Relaxed structures from a DFT study of SiCl2 adsorbed on bare Ir(111)

They can include metastable forms and reference structures, such as a clean host or a free molecule. Learned potentials proposed many of the starting structures, and made any amorphous part.

A slab (Cl2Ir64Si), relaxed in r2SCAN+rVV10 with the first 32 atoms held:
67
Lattice="10.8437 0 0 -5.4218 9.3909 0 0 0 28" pbc="T T F"
Ir 0 1.565 5
Ir 2.711 1.565 5
Ir 5.422 1.565 5
Ir 8.133 1.565 5
Ir -1.355 3.913 5
Ir 1.355 3.913 5
Ir 4.066 3.913 5
Ir 6.777 3.913 5
Ir -2.711 6.261 5
Ir 0 6.261 5
Ir 2.711 6.261 5
Ir 5.422 6.261 5
Ir -4.066 8.608 5
Ir -1.355 8.608 5
Ir 1.355 8.608 5
Ir 4.066 8.608 5
Ir 1.355 0.783 7.213
Ir 4.066 0.783 7.213
Ir 6.777 0.783 7.213
Ir 9.488 0.783 7.213
Ir 0 3.13 7.213
Ir 2.711 3.13 7.213
Ir 5.422 3.13 7.213
Ir 8.133 3.13 7.213
Ir -1.355 5.478 7.213
Ir 1.355 5.478 7.213
Ir 4.066 5.478 7.213
Ir 6.777 5.478 7.213
Ir -2.711 7.826 7.213
Ir 0 7.826 7.213
Ir 2.711 7.826 7.213
Ir 5.422 7.826 7.213
Ir 0.005 0.001 9.388
Ir -1.342 2.348 9.386
Ir 4.07 2.346 9.387
Ir 6.786 2.345 9.388
Ir 1.357 2.359 9.41
Ir -2.697 4.694 9.392
Ir 0 4.696 9.419
Ir 2.702 4.689 9.41
Ir 5.431 4.69 9.392
Ir -4.049 7.033 9.393
Ir -1.347 7.032 9.392
Ir 1.362 7.031 9.385
Ir 4.068 7.038 9.387
Ir -2.702 9.386 9.392
Ir 0.007 9.385 9.388
Ir 2.716 9.388 9.395
Ir -0.004 1.538 11.553
Ir 2.725 1.546 11.558
Ir 5.428 1.562 11.56
Ir 8.135 1.56 11.562
Ir -1.404 3.867 11.646
Ir 1.401 3.887 11.635
Ir 4.09 3.911 11.558
Ir 6.768 3.903 11.561
Ir -2.736 6.275 11.569
Ir 0.016 6.325 11.646
Ir 2.732 6.278 11.553
Ir 5.422 6.261 11.561
Ir -4.066 8.608 11.561
Ir -1.352 8.621 11.561
Ir 1.361 8.609 11.562
Ir 4.07 8.606 11.562
Si -0.546 5.011 13.452
Cl 1.221 3.993 14.177
Cl -1.496 5.568 15.17

A slab (Cl2Ir64Si), relaxed in r2SCAN+rVV10 with the first 32 atoms held:
67
Lattice="10.8437 0 0 -5.4218 9.3909 0 0 0 28" pbc="T T F"
Ir 0 1.565 5
Ir 2.711 1.565 5
Ir 5.422 1.565 5
Ir 8.133 1.565 5
Ir -1.355 3.913 5
Ir 1.355 3.913 5
Ir 4.066 3.913 5
Ir 6.777 3.913 5
Ir -2.711 6.261 5
Ir 0 6.261 5
Ir 2.711 6.261 5
Ir 5.422 6.261 5
Ir -4.066 8.608 5
Ir -1.355 8.608 5
Ir 1.355 8.608 5
Ir 4.066 8.608 5
Ir 1.355 0.783 7.213
Ir 4.066 0.783 7.213
Ir 6.777 0.783 7.213
Ir 9.488 0.783 7.213
Ir 0 3.13 7.213
Ir 2.711 3.13 7.213
Ir 5.422 3.13 7.213
Ir 8.133 3.13 7.213
Ir -1.355 5.478 7.213
Ir 1.355 5.478 7.213
Ir 4.066 5.478 7.213
Ir 6.777 5.478 7.213
Ir -2.711 7.826 7.213
Ir 0 7.826 7.213
Ir 2.711 7.826 7.213
Ir 5.422 7.826 7.213
Ir -1.356 2.349 9.382
Ir 1.362 2.343 9.381
Ir 4.075 2.346 9.383
Ir 6.794 2.352 9.391
Ir -2.706 4.692 9.41
Ir -0.004 4.716 9.422
Ir 2.716 4.69 9.394
Ir 5.439 4.695 9.391
Ir -1.355 7.026 9.397
Ir 1.353 7.038 9.392
Ir 4.078 7.035 9.392
Ir 6.779 7.028 9.384
Ir -5.412 9.389 9.391
Ir -2.681 9.372 9.417
Ir 0.005 9.389 9.392
Ir 2.698 9.386 9.423
Ir 8.143 1.545 11.561
Ir 0.009 1.556 11.561
Ir 2.711 1.573 11.559
Ir 5.418 1.593 11.559
Ir -1.281 3.853 11.643
Ir 1.373 3.894 11.565
Ir 4.061 3.903 11.563
Ir 6.713 3.872 11.643
Ir 0.032 6.23 11.581
Ir 2.745 6.239 11.556
Ir -2.733 6.32 11.623
Ir 5.398 6.278 11.562
Ir -4.076 8.615 11.561
Ir -1.392 8.636 11.593
Ir 1.403 8.627 11.587
Ir 4.085 8.611 11.563
Si -2.706 4.699 13.268
Cl 0.039 7.853 13.488
Cl -2.681 4.705 15.292

A slab (Cl2Ir64Si), relaxed in rev-vdW-DF2 with the first 32 atoms held:
67
Lattice="10.9141 0 0 -5.4571 9.4519 0 0 0 28.182" pbc="T T F"
Ir 0 1.575 5.033
Ir 2.729 1.575 5.033
Ir 5.457 1.575 5.033
Ir 8.186 1.575 5.033
Ir -1.364 3.938 5.033
Ir 1.364 3.938 5.033
Ir 4.092 3.938 5.033
Ir 6.821 3.938 5.033
Ir -2.729 6.302 5.033
Ir 0 6.302 5.033
Ir 2.729 6.302 5.033
Ir 5.457 6.302 5.033
Ir -4.092 8.664 5.033
Ir -1.364 8.664 5.033
Ir 1.364 8.664 5.033
Ir 4.092 8.664 5.033
Ir 1.364 0.788 7.26
Ir 4.092 0.788 7.26
Ir 6.821 0.788 7.26
Ir 9.55 0.788 7.26
Ir 0 3.15 7.26
Ir 2.729 3.15 7.26
Ir 5.457 3.15 7.26
Ir 8.186 3.15 7.26
Ir -1.364 5.514 7.26
Ir 1.364 5.514 7.26
Ir 4.092 5.514 7.26
Ir 6.821 5.514 7.26
Ir -2.729 7.877 7.26
Ir 0 7.877 7.26
Ir 2.729 7.877 7.26
Ir 5.457 7.877 7.26
Ir 0.005 0.001 9.448
Ir -1.352 2.364 9.448
Ir 4.096 2.361 9.449
Ir 6.829 2.36 9.449
Ir 1.369 7.078 9.448
Ir 4.094 7.084 9.448
Ir 0.006 9.447 9.449
Ir 1.365 2.375 9.471
Ir -2.716 4.725 9.455
Ir -0.001 4.727 9.479
Ir 2.718 4.72 9.471
Ir 5.465 4.721 9.452
Ir -4.077 7.08 9.453
Ir -1.357 7.079 9.455
Ir -2.721 9.448 9.452
Ir 2.733 9.449 9.455
Ir -0.005 1.549 11.629
Ir 2.741 1.557 11.634
Ir 5.462 1.572 11.636
Ir 8.186 1.571 11.638
Ir 4.115 3.937 11.634
Ir 6.81 3.93 11.637
Ir -2.756 6.317 11.645
Ir 2.749 6.319 11.629
Ir 5.456 6.302 11.637
Ir -4.094 8.665 11.637
Ir -1.362 8.678 11.637
Ir 1.369 8.666 11.638
Ir 4.095 8.663 11.637
Ir -1.414 3.893 11.719
Ir 1.411 3.911 11.705
Ir 0.014 6.367 11.719
Si -0.567 5.053 13.542
Cl 1.219 4.024 14.264
Cl -1.517 5.598 15.281

A slab (Cl2Ir64Si), relaxed in vdW-DF2 with the first 32 atoms held:
67
Lattice="11.2731 0 0 -5.6365 9.7628 0 0 0 29.1088" pbc="T T F"
Ir 0 1.627 5.198
Ir 2.818 1.627 5.198
Ir 5.637 1.627 5.198
Ir 8.455 1.627 5.198
Ir -1.409 4.068 5.198
Ir 1.409 4.068 5.198
Ir 4.227 4.068 5.198
Ir 7.045 4.068 5.198
Ir -2.818 6.509 5.198
Ir 0 6.509 5.198
Ir 2.818 6.509 5.198
Ir 5.637 6.509 5.198
Ir -4.227 8.949 5.198
Ir -1.409 8.949 5.198
Ir 1.409 8.949 5.198
Ir 4.227 8.949 5.198
Ir 1.409 0.814 7.499
Ir 4.227 0.814 7.499
Ir 7.045 0.814 7.499
Ir 9.864 0.814 7.499
Ir 0 3.254 7.499
Ir 2.818 3.254 7.499
Ir 5.637 3.254 7.499
Ir 8.455 3.254 7.499
Ir -1.409 5.695 7.499
Ir 1.409 5.695 7.499
Ir 4.227 5.695 7.499
Ir 7.045 5.695 7.499
Ir -2.818 8.136 7.499
Ir 0 8.136 7.499
Ir 2.818 8.136 7.499
Ir 5.637 8.136 7.499
Ir -0.003 0.005 9.756
Ir 8.455 0 9.765
Ir -1.402 2.446 9.754
Ir 1.405 2.448 9.762
Ir 4.23 2.439 9.755
Ir 7.052 2.441 9.756
Ir -2.801 4.88 9.766
Ir -0.007 4.886 9.784
Ir 2.809 4.881 9.761
Ir 5.645 4.879 9.758
Ir -4.216 7.316 9.759
Ir -1.399 7.308 9.767
Ir 1.408 7.314 9.753
Ir 4.221 7.322 9.756
Ir -2.813 9.757 9.758
Ir 0.003 9.757 9.756
Ir -0.005 1.618 12.014
Ir 2.82 1.616 12.016
Ir 5.639 1.626 12.016
Ir 8.456 1.635 12.022
Ir 1.464 4.036 12.026
Ir 4.237 4.072 12.016
Ir 7.033 4.058 12.02
Ir -2.871 6.539 12.016
Ir 2.823 6.517 12.014
Ir 5.625 6.51 12.016
Ir 1.403 8.944 12.022
Ir -4.235 8.959 12.016
Ir -1.407 8.964 12.02
Ir 4.225 8.95 12.018
Ir -1.439 4.031 12.152
Ir 0.016 6.552 12.152
Si -0.698 5.283 14.044
Cl 0.759 4.441 15.325
Cl -2.108 6.092 15.388

A slab (Cl2Ir64Si), relaxed in rev-vdW-DF2 with the first 32 atoms held:
67
Lattice="10.9141 0 0 -5.4571 9.4519 0 0 0 28.182" pbc="T T F"
Ir 0 1.575 5.033
Ir 2.729 1.575 5.033
Ir 5.457 1.575 5.033
Ir 8.186 1.575 5.033
Ir -1.364 3.938 5.033
Ir 1.364 3.938 5.033
Ir 4.092 3.938 5.033
Ir 6.821 3.938 5.033
Ir -2.729 6.302 5.033
Ir 0 6.302 5.033
Ir 2.729 6.302 5.033
Ir 5.457 6.302 5.033
Ir -4.092 8.664 5.033
Ir -1.364 8.664 5.033
Ir 1.364 8.664 5.033
Ir 4.092 8.664 5.033
Ir 1.364 0.788 7.26
Ir 4.092 0.788 7.26
Ir 6.821 0.788 7.26
Ir 9.55 0.788 7.26
Ir 0 3.15 7.26
Ir 2.729 3.15 7.26
Ir 5.457 3.15 7.26
Ir 8.186 3.15 7.26
Ir -1.364 5.514 7.26
Ir 1.364 5.514 7.26
Ir 4.092 5.514 7.26
Ir 6.821 5.514 7.26
Ir -2.729 7.877 7.26
Ir 0 7.877 7.26
Ir 2.729 7.877 7.26
Ir 5.457 7.877 7.26
Ir -1.366 2.365 9.444
Ir 1.37 2.359 9.442
Ir 4.099 2.362 9.444
Ir 6.822 7.075 9.446
Ir -5.448 9.45 9.449
Ir 6.837 2.368 9.453
Ir -2.725 4.723 9.471
Ir -0.005 4.746 9.481
Ir 2.733 4.721 9.452
Ir 5.473 4.726 9.453
Ir -1.364 7.074 9.459
Ir 1.361 7.085 9.453
Ir 4.103 7.082 9.451
Ir -2.701 9.435 9.476
Ir 2.714 9.446 9.48
Ir 0.005 9.45 9.453
Ir 0.008 1.566 11.636
Ir 2.727 1.584 11.634
Ir 5.452 1.602 11.633
Ir 8.196 1.556 11.636
Ir 1.383 3.92 11.64
Ir 4.086 3.93 11.639
Ir 2.761 6.28 11.63
Ir 5.432 6.319 11.637
Ir -4.105 8.672 11.637
Ir 4.111 8.667 11.637
Ir -1.287 3.877 11.714
Ir 6.753 3.897 11.715
Ir 0.031 6.268 11.654
Ir -2.751 6.365 11.694
Ir -1.403 8.695 11.665
Ir 1.412 8.685 11.659
Si -2.724 4.73 13.35
Cl 0.04 7.906 13.574
Cl -2.694 4.742 15.392

A slab (Cl2Ir64Si), relaxed in vdW-DF2 with the first 32 atoms held:
67
Lattice="11.2731 0 0 -5.6365 9.7628 0 0 0 29.1088" pbc="T T F"
Ir 0 1.627 5.198
Ir 2.818 1.627 5.198
Ir 5.637 1.627 5.198
Ir 8.455 1.627 5.198
Ir -1.409 4.068 5.198
Ir 1.409 4.068 5.198
Ir 4.227 4.068 5.198
Ir 7.045 4.068 5.198
Ir -2.818 6.509 5.198
Ir 0 6.509 5.198
Ir 2.818 6.509 5.198
Ir 5.637 6.509 5.198
Ir -4.227 8.949 5.198
Ir -1.409 8.949 5.198
Ir 1.409 8.949 5.198
Ir 4.227 8.949 5.198
Ir 1.409 0.814 7.499
Ir 4.227 0.814 7.499
Ir 7.045 0.814 7.499
Ir 9.864 0.814 7.499
Ir 0 3.254 7.499
Ir 2.818 3.254 7.499
Ir 5.637 3.254 7.499
Ir 8.455 3.254 7.499
Ir -1.409 5.695 7.499
Ir 1.409 5.695 7.499
Ir 4.227 5.695 7.499
Ir 7.045 5.695 7.499
Ir -2.818 8.136 7.499
Ir 0 8.136 7.499
Ir 2.818 8.136 7.499
Ir 5.637 8.136 7.499
Ir 1.411 2.438 9.743
Ir 4.233 2.442 9.747
Ir 9.858 2.446 9.748
Ir 7.045 7.305 9.749
Ir 0.005 0.001 9.753
Ir 5.64 -0.001 9.762
Ir 7.062 2.451 9.76
Ir -2.817 4.88 9.778
Ir -0.011 4.91 9.798
Ir 2.82 4.877 9.758
Ir 5.654 4.883 9.759
Ir -1.412 7.303 9.768
Ir 1.404 7.319 9.759
Ir 4.237 7.315 9.754
Ir -2.788 9.743 9.785
Ir 2.792 9.754 9.797
Ir 0.006 1.615 12.017
Ir 2.814 1.64 12.014
Ir 8.463 1.605 12.015
Ir 5.63 1.659 12.014
Ir 1.43 4.046 12.022
Ir 4.22 4.057 12.021
Ir 0.037 6.468 12.03
Ir 2.857 6.481 12.006
Ir 5.605 6.533 12.016
Ir -4.245 8.956 12.019
Ir -1.468 8.992 12.039
Ir 1.466 8.974 12.046
Ir 4.249 8.954 12.017
Ir -1.313 3.992 12.123
Ir 6.96 4.02 12.125
Ir -2.845 6.592 12.096
Si -2.806 4.887 13.736
Cl 0.127 8.146 14.089
Cl -2.78 4.905 15.806
